Relaxed structures from a DFT study of one W atom on free-standing monolayer 1H-MoTe2 with O in place of one Te of the upper face

They can include metastable forms and reference structures, such as a clean host or a free molecule. Learned potentials proposed many of the starting structures, and made any amorphous part.

A slab (Mo21OTe41W, net moment 2 μB), relaxed in r2SCAN+rVV10:
64
Lattice="15.928 3.0653 0 -10.6187 12.2614 0 0 0 18" pbc="T T F"
Te -0.03 0.164 6.954
Te -1.796 3.262 7.163
Te 1.76 3.274 7.177
Te 10.622 6.071 7.345
Te -0.029 6.22 7.309
Te -5.236 9.106 7.258
Te 5.292 9.136 7.332
Te 3.448 12.143 7.313
Te 7.109 12.134 7.334
Te -0.168 12.182 7.257
Te 5.274 3.037 7.359
Te 8.835 3.024 7.387
Te 12.465 3.025 7.392
Te -3.572 6.108 7.361
Te 7.084 6.094 7.395
Te 3.535 6.153 7.386
Te 8.853 9.138 7.385
Te -1.82 9.175 7.366
Te 1.718 9.198 7.369
Te -7.228 12.229 7.395
Te -3.63 12.23 7.376
Mo 1.515 1.384 8.999
Mo 14.337 4.447 8.991
Mo -9.293 11.13 8.988
W 3.934 14.179 8.992
Mo 3.479 4.057 9.135
Mo -0.027 4.165 9.08
Mo -1.798 7.125 9.15
Mo 12.409 7.094 9.13
Mo -6.899 9.973 9.123
Mo 1.516 13.04 9.119
Mo 5.223 1.009 9.152
Mo 7.039 4.036 9.172
Mo 10.636 4.06 9.151
Mo -5.294 7.149 9.162
Mo 5.312 7.143 9.176
Mo 8.901 7.092 9.172
Mo 1.71 7.158 9.153
Mo 3.55 10.106 9.154
Mo 7.02 10.083 9.158
Mo -3.604 10.172 9.163
Mo -0.082 10.226 9.159
Mo -1.822 13.22 9.163
O -0.05 0.239 9.965
Te 12.595 3.021 10.783
Te -7.356 12.222 10.785
Te 7.001 12.242 10.843
Te 8.857 3.023 10.941
Te -3.554 6.074 10.94
Te 3.509 6.116 10.93
Te 1.725 9.199 10.947
Te 8.847 9.157 10.948
Te -3.643 12.233 10.947
Te 3.548 12.25 10.866
Te 5.237 3.027 10.953
Te -1.718 3.12 10.98
Te 1.679 3.138 10.98
Te -0.03 6.149 10.95
Te 7.087 6.092 10.957
Te 10.665 6.062 10.962
Te -5.275 9.122 11.046
Te -1.817 9.165 10.953
Te 5.287 9.152 11
Te -0.125 12.2 11.04

A slab (Mo21OTe41W, net moment 4 μB), relaxed in r2SCAN+rVV10:
64
Lattice="15.928 3.0653 0 -10.6187 12.2614 0 0 0 18" pbc="T T F"
W 1.897 1.077 6.28
Te 5.174 15.237 7.577
Te -1.802 3.033 8.046
Te 1.783 3.144 8.012
Te -6.989 12.21 8.013
Te 7.04 12.234 8.048
Te 5.35 3.076 8.078
Te 8.863 3.061 8.124
Te 12.376 3.077 8.071
Te -3.542 6.109 8.115
Te -0.015 6.144 8.078
Te 3.554 6.132 8.112
Te 7.085 6.126 8.137
Te 10.599 6.131 8.107
Te -5.296 9.155 8.079
Te -1.773 9.191 8.118
Te 1.77 9.181 8.115
Te 5.306 9.167 8.102
Te 8.838 9.19 8.128
Te 0.002 12.249 8.086
Te 3.548 12.226 8.07
Te -3.514 12.258 8.104
Mo 1.573 0.891 9.677
Mo 14.337 3.976 9.745
Mo 5.307 13.476 9.745
Mo -0.038 4.063 9.835
Mo -7.11 10.175 9.837
Mo 5.321 1.054 9.876
Mo 3.579 4.054 9.88
Mo 7.086 4.072 9.92
Mo 10.642 4.1 9.902
Mo -5.308 7.147 9.91
Mo -1.765 7.133 9.904
Mo 1.759 7.121 9.899
Mo 5.306 7.148 9.924
Mo 12.386 7.107 9.89
Mo 8.852 7.15 9.927
Mo -3.566 10.214 9.896
Mo 0.007 10.224 9.905
Mo 3.562 10.205 9.896
Mo 7.038 10.227 9.894
Mo -1.746 13.268 9.909
Mo 1.789 13.283 9.852
O -10.609 12.255 10.641
Te -7.224 12.277 11.55
Te -1.716 2.926 11.619
Te 1.719 2.904 11.551
Te 12.533 3.075 11.622
Te 3.623 12.353 11.619
Te 6.989 12.366 11.621
Te 5.303 3.044 11.708
Te 8.887 3.055 11.704
Te -3.532 6.094 11.694
Te -0.005 6.066 11.683
Te 3.523 6.082 11.696
Te 7.08 6.12 11.72
Te 10.637 6.121 11.717
Te -5.356 9.209 11.684
Te -1.779 9.191 11.688
Te 1.78 9.188 11.69
Te 5.303 9.201 11.717
Te 8.825 9.224 11.701
Te -3.559 12.263 11.688
Te 0.047 12.273 11.693

A slab (Mo21OTe41W, net moment 4 μB), relaxed in r2SCAN+rVV10:
64
Lattice="15.928 3.0653 0 -10.6187 12.2614 0 0 0 18" pbc="T T F"
W 3.365 14.206 6.14
Te 0.026 0.017 7.774
Te 1.794 3.039 8.223
Te -1.774 3.058 8.185
Te 12.388 3.109 8.177
Te -3.541 6.127 8.245
Te 0.007 6.13 8.221
Te 10.595 6.152 8.238
Te -5.308 9.197 8.217
Te -1.77 9.196 8.246
Te 1.776 9.181 8.249
Te 5.309 9.169 8.242
Te 3.568 12.241 8.174
Te -7.087 12.293 8.216
Te -3.546 12.272 8.249
Te -0.011 12.26 8.2
Te 7.062 12.264 8.188
Te 5.324 3.076 8.25
Te 8.847 3.079 8.257
Te 3.542 6.117 8.268
Te 7.078 6.131 8.277
Te 8.837 9.206 8.254
Mo 1.595 0.916 9.933
Mo 14.353 3.988 9.866
Mo 5.311 13.505 9.866
Mo 5.294 1.042 10.037
Mo 0 4.062 9.988
Mo 3.546 4.055 10.046
Mo 10.626 4.123 10.044
Mo -1.757 7.138 10.032
Mo 1.759 7.137 10.048
Mo 12.389 7.122 10.018
Mo -5.315 7.168 10.036
Mo -7.101 10.231 9.984
Mo -3.556 10.22 10.032
Mo 0.011 10.236 10.026
Mo 3.564 10.206 10.041
Mo 7.044 10.243 10.025
Mo -1.751 13.284 10.033
Mo 1.787 13.296 9.957
Mo 7.083 4.082 10.067
Mo 5.305 7.151 10.067
Mo 8.85 7.17 10.061
O 0 0.002 10.813
Te -1.719 2.934 11.748
Te 12.532 3.084 11.734
Te 3.618 12.375 11.734
Te 6.984 12.384 11.747
Te 1.717 2.945 11.779
Te 8.886 3.062 11.843
Te -3.534 6.11 11.817
Te -0.006 6.08 11.824
Te 3.521 6.102 11.848
Te 10.635 6.141 11.849
Te -5.348 9.222 11.817
Te -1.766 9.199 11.816
Te 1.777 9.207 11.83
Te 8.827 9.243 11.833
Te -7.196 12.274 11.775
Te -3.547 12.267 11.825
Te 0.053 12.291 11.806
Te 5.303 3.053 11.859
Te 7.084 6.134 11.86
Te 5.308 9.213 11.853

A slab (Mo21OTe41W), relaxed in r2SCAN+rVV10:
64
Lattice="15.928 3.0653 0 -10.6187 12.2614 0 0 0 18" pbc="T T F"
Te -10.563 12.21 6.966
Te -6.909 12.133 7.118
Te 8.703 2.956 7.234
Te -1.755 3.287 7.223
Te -3.503 6.269 7.247
Te 12.32 2.933 7.311
Te 5.263 3.032 7.333
Te 3.542 6.11 7.348
Te 0.048 6.288 7.262
Te -5.277 9.127 7.305
Te 8.89 9.134 7.336
Te -1.739 9.219 7.329
Te -3.551 12.199 7.339
Te -0.051 12.225 7.307
Te 7.111 12.213 7.324
Te 1.707 2.949 7.372
Te 10.717 6.04 7.435
Te 7.099 6.087 7.367
Te 1.834 9.247 7.381
Te 5.346 9.165 7.352
Te 3.623 12.294 7.357
Mo 1.968 0.624 8.947
W -0.345 1.726 8.978
Mo 10.371 3.774 9.124
Mo 3.509 4.046 9.122
Mo 7.057 4.008 9.138
Mo -3.428 4.424 9.135
Mo -0.04 4.382 9.114
Mo 12.751 4.901 9.089
Mo -5.274 7.114 9.137
Mo 8.877 7.118 9.145
Mo -1.739 7.194 9.143
Mo 1.792 7.167 9.149
Mo -7.006 10.204 9.072
Mo -3.542 10.152 9.128
Mo -0.01 10.23 9.144
Mo 7.136 10.169 9.131
Mo 1.718 13.146 9.116
Mo -5.377 13.217 9.097
Mo -1.83 13.256 9.134
Mo 5.426 13.445 9.054
Mo 5.315 7.113 9.15
Mo 3.635 10.247 9.152
O -10.407 12.255 9.935
Te 1.651 2.853 10.753
Te 10.738 6.023 10.823
Te 12.387 2.946 10.884
Te 5.239 3 10.91
Te 3.535 6.081 10.935
Te 7.103 6.076 10.926
Te 8.886 9.149 10.945
Te -5.323 9.163 10.921
Te -1.753 9.224 10.95
Te 5.359 9.18 10.943
Te 1.83 9.252 10.922
Te -3.597 12.208 10.906
Te 7.093 12.299 10.873
Te 3.663 12.384 10.882
Te 8.716 2.953 11.033
Te -1.705 3.167 10.966
Te -3.504 6.262 11.034
Te 0.041 6.252 11.014
Te -7.078 12.157 10.965
Te -0.039 12.242 10.956

A slab (Mo21OTe41W, net moment 2 μB), relaxed in r2SCAN+rVV10:
64
Lattice="15.928 3.0653 0 -10.6187 12.2614 0 0 0 18" pbc="T T F"
Te -10.559 12.216 6.965
Te -6.905 12.139 7.118
Te 8.706 2.962 7.234
Te -1.752 3.293 7.223
Te -3.501 6.275 7.247
Te 12.324 2.94 7.309
Te 5.266 3.038 7.334
Te 3.545 6.116 7.349
Te 0.051 6.295 7.263
Te -5.273 9.133 7.305
Te 8.892 9.14 7.337
Te -1.735 9.225 7.329
Te -3.548 12.205 7.339
Te -0.048 12.232 7.307
Te 7.115 12.219 7.323
Te 1.71 2.955 7.371
Te 10.718 6.046 7.436
Te 7.101 6.093 7.368
Te 5.349 9.172 7.353
Te 1.838 9.253 7.381
Te 3.627 12.301 7.355
Mo 1.971 0.63 8.947
W -0.341 1.732 8.978
Mo 10.374 3.779 9.124
Mo 7.061 4.014 9.138
Mo 3.511 4.052 9.122
Mo -3.426 4.429 9.135
Mo -0.038 4.388 9.114
Mo 12.753 4.907 9.088
Mo -5.271 7.12 9.137
Mo 8.88 7.125 9.146
Mo -1.736 7.2 9.143
Mo 1.796 7.173 9.149
Mo -7.002 10.21 9.072
Mo -3.538 10.159 9.128
Mo -0.005 10.237 9.144
Mo 7.139 10.176 9.132
Mo -5.373 13.223 9.097
Mo 1.723 13.154 9.115
Mo -1.827 13.262 9.134
Mo 5.43 13.451 9.054
Mo 5.317 7.12 9.151
Mo 3.639 10.254 9.152
O -10.403 12.261 9.935
Te 1.653 2.859 10.754
Te 10.74 6.028 10.823
Te 5.242 3.006 10.91
Te 12.391 2.953 10.884
Te 3.538 6.087 10.936
Te 7.105 6.082 10.926
Te -5.319 9.17 10.921
Te -1.749 9.231 10.95
Te 5.362 9.187 10.944
Te 8.889 9.156 10.945
Te 1.834 9.259 10.922
Te -3.593 12.214 10.906
Te 7.096 12.306 10.873
Te 3.667 12.391 10.883
Te 8.719 2.959 11.034
Te -1.702 3.172 10.965
Te -3.501 6.268 11.035
Te 0.044 6.258 11.014
Te -7.074 12.163 10.966
Te -0.035 12.249 10.955

A slab (Mo21OTe41W, net moment 2 μB), relaxed in r2SCAN+rVV10:
64
Lattice="15.928 3.0653 0 -10.6187 12.2614 0 0 0 18" pbc="T T F"
Te 5.077 15.227 6.796
Te 12.112 2.98 7.001
Te 1.851 3.258 7.096
Te 0.022 6.302 7.132
Te 3.484 12.22 7.139
Te -1.747 3.057 7.161
Te 10.588 6.159 7.231
Te -5.238 9.165 7.241
Te -0.088 12.215 7.207
Te 5.317 3.045 7.296
Te 8.761 3.074 7.264
Te -3.514 6.136 7.255
Te 3.581 6.207 7.293
Te 7.066 6.174 7.312
Te -1.777 9.203 7.282
Te 1.802 9.236 7.261
Te 5.357 9.27 7.287
Te 8.842 9.258 7.325
Te -3.611 12.246 7.335
Te 7.126 12.392 7.388
Te -7.142 12.294 7.467
W 0.259 1.769 8.683
Mo 13.883 3.777 8.766
Mo 1.704 13.285 8.942
Mo 5.088 13.426 8.925
Mo 10.609 4.08 8.997
Mo 0.123 4.384 8.95
Mo 12.403 7.125 8.992
Mo 0.014 10.224 9.049
Mo 3.629 4.125 9.056
Mo 7.052 4.108 9.095
Mo -1.718 7.133 9.053
Mo -5.246 7.164 9.087
Mo 1.752 7.204 9.055
Mo 5.313 7.244 9.101
Mo 8.871 7.173 9.081
Mo -3.535 10.171 9.109
Mo 3.562 10.288 9.05
Mo 7.067 10.304 9.107
Mo -1.778 13.279 9.052
Mo 5.311 1.06 9.177
Mo -6.799 10.185 9.153
Mo -8.83 12.128 9.496
O 15.657 3.071 9.829
Te -1.613 2.888 10.571
Te 1.812 2.872 10.677
Te 12.356 3.013 10.806
Te 8.862 3.082 10.835
Te -3.469 6.05 10.836
Te 10.674 6.112 10.82
Te 1.804 9.249 10.849
Te 0.011 12.272 10.818
Te 3.499 12.376 10.813
Te 7.008 12.524 10.795
Te 5.313 3.121 10.93
Te 0.042 6.183 10.916
Te 3.531 6.168 10.855
Te 7.089 6.18 10.879
Te -1.719 9.174 10.862
Te 8.86 9.246 10.869
Te 5.31 9.294 10.899
Te -3.474 12.248 10.891
Te -5.18 9.097 10.989
Te -6.81 12.16 11.204

A slab (Mo21OTe41W, net moment 2 μB), relaxed in r2SCAN+rVV10:
64
Lattice="15.928 3.0653 0 -10.6187 12.2614 0 0 0 18" pbc="T T F"
Te 7.38 12.05 6.952
Te 5.299 15.313 7.048
Te -1.784 3.351 7.052
Te 8.937 9.083 7.219
Te 5.278 3.031 7.335
Te 8.852 3.033 7.347
Te 1.733 3.076 7.315
Te 3.526 6.109 7.304
Te 7.089 6.061 7.319
Te 10.644 6.082 7.277
Te -3.531 6.198 7.278
Te 0.024 6.232 7.256
Te 5.335 9.126 7.27
Te -5.249 9.224 7.28
Te -1.757 9.246 7.323
Te 1.757 9.208 7.312
Te 3.448 12.172 7.296
Te -7.219 12.287 7.348
Te -0.084 12.254 7.284
Te 12.467 3.103 7.414
Te -3.59 12.291 7.364
Mo 5.655 12.713 8.805
Mo 14.295 4.602 8.942
Mo -3.513 4.111 9.039
Mo -0.06 4.195 9.037
Mo -7.118 10.142 9.019
Mo 7.197 10.11 8.998
Mo 1.488 1.022 9.073
Mo 5.208 1.004 9.137
Mo 7.066 4.03 9.13
Mo 3.51 4.078 9.109
Mo 10.606 4.107 9.126
Mo 5.312 7.108 9.085
Mo 8.902 7.111 9.077
Mo -5.327 7.153 9.057
Mo -1.746 7.186 9.086
Mo 1.77 7.171 9.102
Mo -3.533 10.234 9.125
Mo 3.563 10.166 9.074
Mo 0.005 10.257 9.139
Mo 1.575 13.148 9.169
Mo -1.78 13.271 9.164
W 3.933 14.35 9.17
O -0.268 0.482 10.08
Te -3.55 6.16 10.845
Te 5.387 9.166 10.836
Te -7.333 12.216 10.834
Te 5.251 3.04 10.925
Te 1.661 3.06 10.861
Te 8.856 3.065 10.939
Te 12.521 3.145 10.851
Te -1.765 3.237 10.945
Te 3.536 6.123 10.9
Te 7.098 6.107 10.879
Te 10.667 6.145 10.888
Te 0.007 6.177 10.893
Te 8.886 9.146 10.871
Te -5.343 9.198 10.859
Te -1.771 9.201 10.914
Te 1.805 9.209 10.903
Te 7.152 12.145 10.881
Te 3.67 12.241 10.884
Te -3.619 12.266 10.93
Te -0.074 12.231 11.048

A slab (Mo21OTe41W, net moment 2 μB), relaxed in r2SCAN+rVV10:
64
Lattice="15.928 3.0653 0 -10.6187 12.2614 0 0 0 18" pbc="T T F"
Te 5.179 15.23 6.953
Te 12.21 2.963 7.175
Te 3.379 12.149 7.162
Te 5.366 3.091 7.333
Te 1.861 3.165 7.335
Te 0.038 6.249 7.258
Te -5.16 9.1 7.257
Te 5.356 9.238 7.345
Te -0.067 12.201 7.308
Te -6.934 12.252 7.313
Te -1.669 2.965 7.396
Te 8.828 3.06 7.385
Te -3.47 6.077 7.376
Te 10.658 6.125 7.359
Te 3.585 6.172 7.385
Te 7.106 6.163 7.394
Te -1.73 9.171 7.366
Te 1.802 9.188 7.36
Te 8.889 9.215 7.386
Te -3.519 12.226 7.368
Te 7.073 12.358 7.389
Mo 0.313 1.724 8.988
Mo 13.968 3.695 8.998
W -8.941 11.655 8.99
Mo 4.905 13.267 8.989
Mo 10.672 4.059 9.134
Mo 0.119 4.375 9.124
Mo -6.746 10.129 9.117
Mo 0.035 10.216 9.149
Mo 3.576 10.274 9.129
Mo 7.09 10.257 9.149
Mo 1.712 13.231 9.078
Mo 5.398 1.096 9.154
Mo -3.489 4.028 9.152
Mo 3.681 4.112 9.159
Mo 7.083 4.105 9.175
Mo -5.232 7.148 9.162
Mo -1.7 7.128 9.163
Mo 1.762 7.177 9.162
Mo 5.333 7.237 9.172
Mo 8.91 7.153 9.171
Mo -3.509 10.153 9.158
Mo -1.749 13.238 9.152
O 5.124 15.172 9.965
Te -1.601 2.855 10.785
Te 1.821 3.017 10.845
Te 7.01 12.474 10.782
Te 8.875 3.056 10.929
Te -3.467 6.065 10.946
Te 3.572 6.158 10.948
Te 1.823 9.222 10.94
Te 8.878 9.235 10.94
Te -3.523 12.231 10.947
Te -0.004 12.236 10.948
Te -7.077 12.284 10.865
Te 12.368 2.96 10.979
Te 5.356 3.078 11
Te 10.685 6.096 10.952
Te 0.044 6.208 11.047
Te 7.106 6.167 10.957
Te -5.197 9.129 11.038
Te -1.722 9.18 10.951
Te 5.342 9.281 10.961
Te 3.462 12.288 10.978

A slab (Mo21OTe41W), relaxed in r2SCAN+rVV10:
64
Lattice="15.928 3.0653 0 -10.6187 12.2614 0 0 0 18" pbc="T T F"
Te 12.264 2.998 7.024
Te -1.778 3.176 7.038
Te 1.757 3.172 7.044
Te -6.961 12.183 7.02
Te 8.785 3.047 7.123
Te -3.489 12.227 7.13
Te 5.288 3.042 7.176
Te -3.554 6.144 7.176
Te 3.551 6.147 7.174
Te 7.066 6.148 7.162
Te 10.61 6.125 7.189
Te 0.002 6.176 7.179
Te -5.315 9.193 7.215
Te -1.754 9.193 7.171
Te 1.793 9.221 7.189
Te 5.312 9.228 7.219
Te 8.834 9.226 7.183
Te 0.023 12.252 7.207
Te 3.616 12.333 7.274
Te 7.008 12.331 7.276
Te -0.002 0.135 7.43
Mo 2.122 1.181 8.817
Mo 13.807 4.259 8.819
Mo 10.557 4.013 8.922
Mo -3.486 4.082 8.942
Mo 3.478 4.076 8.937
Mo 7.068 4.092 8.947
Mo -5.263 13.202 8.926
Mo -0.015 4.117 8.958
Mo -5.316 7.136 8.99
Mo -1.776 7.161 8.977
Mo 1.782 7.166 8.976
Mo 5.314 7.153 8.981
Mo 8.826 7.17 8.963
Mo -3.501 10.227 8.971
Mo 0.007 10.196 8.987
Mo 3.528 10.238 9.016
Mo 7.097 10.237 9.014
Mo -7.091 10.265 8.992
Mo -1.793 13.291 8.955
Mo 1.785 13.331 8.987
Mo 5.309 13.331 9.175
W -0.001 0.895 10.216
Te 5.287 3.028 10.699
Te 10.622 6.097 10.698
Te -0.008 12.275 10.749
Te -1.728 3.057 10.835
Te 1.714 3.059 10.824
Te 8.81 3.06 10.76
Te 12.342 3.095 10.768
Te -3.536 6.108 10.769
Te 3.543 6.107 10.759
Te 7.08 6.118 10.765
Te 0.002 6.152 10.762
Te -5.296 9.208 10.756
Te -1.766 9.193 10.787
Te 1.765 9.186 10.797
Te 5.313 9.196 10.788
Te 8.86 9.178 10.796
Te -7.044 12.284 10.775
Te -3.522 12.255 10.774
Te 3.488 12.255 10.836
Te 7.131 12.252 10.837
O 5.309 14.612 10.98

A slab (Mo21OTe41W, net moment 2 μB), relaxed in r2SCAN+rVV10:
64
Lattice="15.928 3.0653 0 -10.6187 12.2614 0 0 0 18" pbc="T T F"
Te -10.476 12.193 6.954
Te -6.909 12.173 7.164
Te 7.251 12.153 7.177
Te 5.243 3.08 7.346
Te 12.249 3.091 7.334
Te -1.84 3.193 7.313
Te 10.562 6.163 7.333
Te 0.002 6.303 7.258
Te -5.231 9.163 7.309
Te -0.129 12.23 7.259
Te 1.683 3.007 7.393
Te 8.783 3.079 7.385
Te 7.031 6.132 7.396
Te -3.526 6.162 7.37
Te 3.497 6.151 7.388
Te -1.776 9.237 7.367
Te 5.288 9.228 7.36
Te 8.857 9.176 7.387
Te 1.774 9.278 7.377
Te -3.556 12.288 7.362
Te 3.572 12.394 7.395
Mo 1.979 0.674 8.991
W -0.32 1.752 8.992
Mo 5.737 13.311 8.998
Mo 3.653 14.731 8.986
Mo 5.234 1.02 9.131
Mo -0.097 4.416 9.12
Mo -7.012 10.189 9.08
Mo 7.069 10.273 9.135
Mo 1.455 13.237 9.123
Mo 3.495 4.073 9.152
Mo 6.987 4.059 9.173
Mo 10.518 4.193 9.158
Mo 8.826 7.142 9.177
Mo -5.288 7.189 9.153
Mo -1.735 7.207 9.16
Mo 1.728 7.217 9.164
Mo 5.271 7.201 9.173
Mo 12.273 7.187 9.154
Mo -3.562 10.243 9.151
Mo -0.022 10.285 9.164
Mo 3.559 10.287 9.152
Mo -1.794 13.26 9.163
O -10.401 12.173 9.965
Te 1.614 2.896 10.784
Te 12.399 3.131 10.843
Te 3.63 12.508 10.785
Te -1.797 3.051 10.866
Te 8.803 3.074 10.949
Te 3.485 6.132 10.942
Te -3.528 6.155 10.947
Te 8.837 9.218 10.93
Te 1.783 9.288 10.947
Te -3.594 12.29 10.94
Te 5.213 3.046 10.963
Te 7.027 6.131 10.958
Te 10.578 6.159 11.001
Te -0.004 6.258 11.041
Te -5.292 9.2 10.951
Te -1.787 9.241 10.954
Te 5.298 9.266 10.954
Te -7.071 12.177 10.981
Te -0.094 12.257 11.046
Te 7.173 12.292 10.98

A slab (Mo21OTe41W, net moment 4 μB), relaxed in r2SCAN+rVV10:
64
Lattice="15.928 3.0653 0 -10.6187 12.2614 0 0 0 18" pbc="T T F"
W -8.686 11.135 6.141
Te 15.889 3.078 7.774
Te -1.804 3.042 8.216
Te 1.765 3.049 8.188
Te 5.322 3.078 8.241
Te 12.388 3.099 8.223
Te -3.557 6.12 8.249
Te -0.013 6.131 8.217
Te 10.591 6.137 8.25
Te -5.315 9.187 8.2
Te -1.781 9.196 8.245
Te 1.762 9.196 8.245
Te 5.291 9.164 8.238
Te 7.029 12.238 8.179
Te -7.088 12.297 8.174
Te -3.542 12.274 8.249
Te -0.015 12.268 8.221
Te 3.537 12.262 8.185
Te 8.848 3.074 8.267
Te 3.525 6.115 8.253
Te 7.068 6.13 8.278
Te 8.826 9.187 8.256
Mo 1.565 0.911 9.866
Mo 14.326 3.988 9.933
Mo 5.285 13.502 9.868
Mo 5.295 1.049 10.04
Mo 3.524 4.044 10.025
Mo -0.012 4.062 9.984
Mo 10.631 4.108 10.046
Mo -1.774 7.138 10.032
Mo 1.748 7.139 10.035
Mo 12.368 7.127 10.037
Mo -5.332 7.168 10.033
Mo -7.11 10.226 9.958
Mo -3.573 10.217 10.026
Mo -0.006 10.236 10.032
Mo 3.555 10.234 10.018
Mo 7.034 10.204 10.044
Mo -1.762 13.282 10.048
Mo 1.78 13.295 9.988
Mo 7.071 4.083 10.066
Mo 5.281 7.144 10.06
Mo 8.841 7.159 10.066
O 15.915 3.064 10.815
Te 1.699 2.922 11.747
Te -7.228 12.273 11.735
Te 3.616 12.371 11.749
Te 6.98 12.375 11.734
Te -1.733 2.957 11.775
Te 8.871 3.063 11.848
Te 12.508 3.079 11.778
Te -3.552 6.121 11.824
Te -0.014 6.084 11.817
Te 3.499 6.088 11.833
Te -5.373 9.227 11.806
Te -1.786 9.198 11.816
Te 1.773 9.211 11.816
Te 5.28 9.204 11.85
Te 8.822 9.229 11.844
Te -3.564 12.261 11.829
Te 0.035 12.281 11.824
Te 5.284 3.056 11.853
Te 7.063 6.133 11.859
Te 10.621 6.131 11.859

A slab (Mo21OTe41W, net moment 2 μB), relaxed in r2SCAN+rVV10:
64
Lattice="15.928 3.0653 0 -10.6187 12.2614 0 0 0 18" pbc="T T F"
Te 5.156 15.264 6.954
Te 12.18 3 7.172
Te 3.357 12.191 7.17
Te 5.338 3.129 7.33
Te 1.84 3.195 7.322
Te 0.018 6.284 7.258
Te -5.181 9.133 7.255
Te 5.331 9.276 7.348
Te -0.089 12.238 7.307
Te -6.954 12.282 7.323
Te -1.689 3.001 7.394
Te 8.797 3.096 7.384
Te -3.492 6.112 7.375
Te 3.561 6.206 7.391
Te 7.08 6.203 7.393
Te 10.633 6.161 7.355
Te -1.75 9.208 7.366
Te 1.783 9.227 7.363
Te 8.865 9.251 7.386
Te -3.541 12.26 7.362
Te 7.045 12.391 7.392
W 0.314 1.747 8.994
Mo 13.936 3.743 8.993
Mo -8.965 11.663 8.984
Mo 4.876 13.317 8.997
Mo 5.385 1.138 9.149
Mo -3.51 4.059 9.149
Mo 10.641 4.097 9.13
Mo 0.1 4.408 9.123
Mo -6.767 10.159 9.117
Mo 0.014 10.254 9.15
Mo 3.555 10.316 9.134
Mo -1.773 13.272 9.149
Mo 1.686 13.271 9.08
Mo 3.646 4.138 9.161
Mo 7.052 4.146 9.173
Mo -5.254 7.184 9.161
Mo -1.722 7.164 9.161
Mo 1.738 7.215 9.164
Mo 8.886 7.19 9.169
Mo 5.31 7.274 9.174
Mo -3.531 10.189 9.156
Mo 7.068 10.287 9.152
O 5.084 15.237 9.964
Te -1.625 2.89 10.784
Te -7.095 12.32 10.843
Te 6.991 12.508 10.783
Te 1.794 3.047 10.866
Te 8.845 3.093 10.924
Te -3.488 6.097 10.943
Te 10.661 6.132 10.949
Te 3.547 6.191 10.947
Te -1.743 9.216 10.95
Te 1.8 9.259 10.942
Te 8.857 9.268 10.94
Te -3.546 12.266 10.946
Te -0.029 12.274 10.949
Te 12.338 3.003 10.975
Te 5.331 3.112 11
Te 0.02 6.241 11.046
Te 7.083 6.205 10.957
Te -5.215 9.163 11.038
Te 5.32 9.318 10.966
Te 3.437 12.331 10.984

A slab (Mo21OTe41W, net moment 2 μB), relaxed in r2SCAN+rVV10:
64
Lattice="15.928 3.0653 0 -10.6187 12.2614 0 0 0 18" pbc="T T F"
Te -10.49 12.16 6.95
Te -6.927 12.14 7.166
Te 7.238 12.114 7.17
Te 5.23 3.046 7.347
Te 12.238 3.063 7.324
Te -1.853 3.166 7.319
Te 10.545 6.124 7.33
Te -0.012 6.278 7.252
Te -5.246 9.132 7.306
Te -0.143 12.203 7.262
Te 1.674 2.974 7.386
Te 8.772 3.047 7.394
Te -3.541 6.133 7.359
Te 3.482 6.121 7.385
Te 7.013 6.097 7.394
Te 8.844 9.137 7.384
Te -1.791 9.212 7.366
Te 5.272 9.196 7.356
Te 1.76 9.251 7.377
Te -3.573 12.259 7.364
Te 3.552 12.366 7.396
Mo 1.955 0.632 8.992
Mo -0.31 1.734 8.979
Mo 5.718 13.265 8.991
W 3.638 14.728 8.993
Mo 3.483 4.045 9.149
Mo -0.108 4.39 9.112
Mo -5.301 7.157 9.148
Mo 12.246 7.163 9.146
Mo -7.029 10.153 9.077
Mo -3.58 10.213 9.15
Mo 7.056 10.234 9.13
Mo -5.404 13.249 9.132
Mo 1.441 13.212 9.127
Mo 6.971 4.029 9.175
Mo 10.519 4.156 9.163
Mo 8.809 7.102 9.174
Mo -1.751 7.177 9.154
Mo 1.713 7.187 9.16
Mo 5.256 7.169 9.171
Mo -0.036 10.256 9.164
Mo 3.546 10.26 9.152
Mo -1.809 13.227 9.167
O -10.43 12.114 9.961
Te 1.598 2.867 10.778
Te -1.815 3.025 10.837
Te 3.619 12.478 10.786
Te 8.791 3.045 10.95
Te 12.392 3.099 10.867
Te -3.542 6.125 10.943
Te 3.469 6.102 10.939
Te -5.309 9.166 10.948
Te 8.825 9.182 10.925
Te 1.771 9.258 10.945
Te -3.613 12.258 10.943
Te 5.195 3.014 10.964
Te 7.01 6.099 10.959
Te 10.566 6.13 11
Te -0.021 6.229 11.035
Te -1.803 9.209 10.95
Te 5.285 9.234 10.952
Te -7.092 12.14 10.98
Te -0.107 12.226 11.05
Te 7.157 12.252 10.974
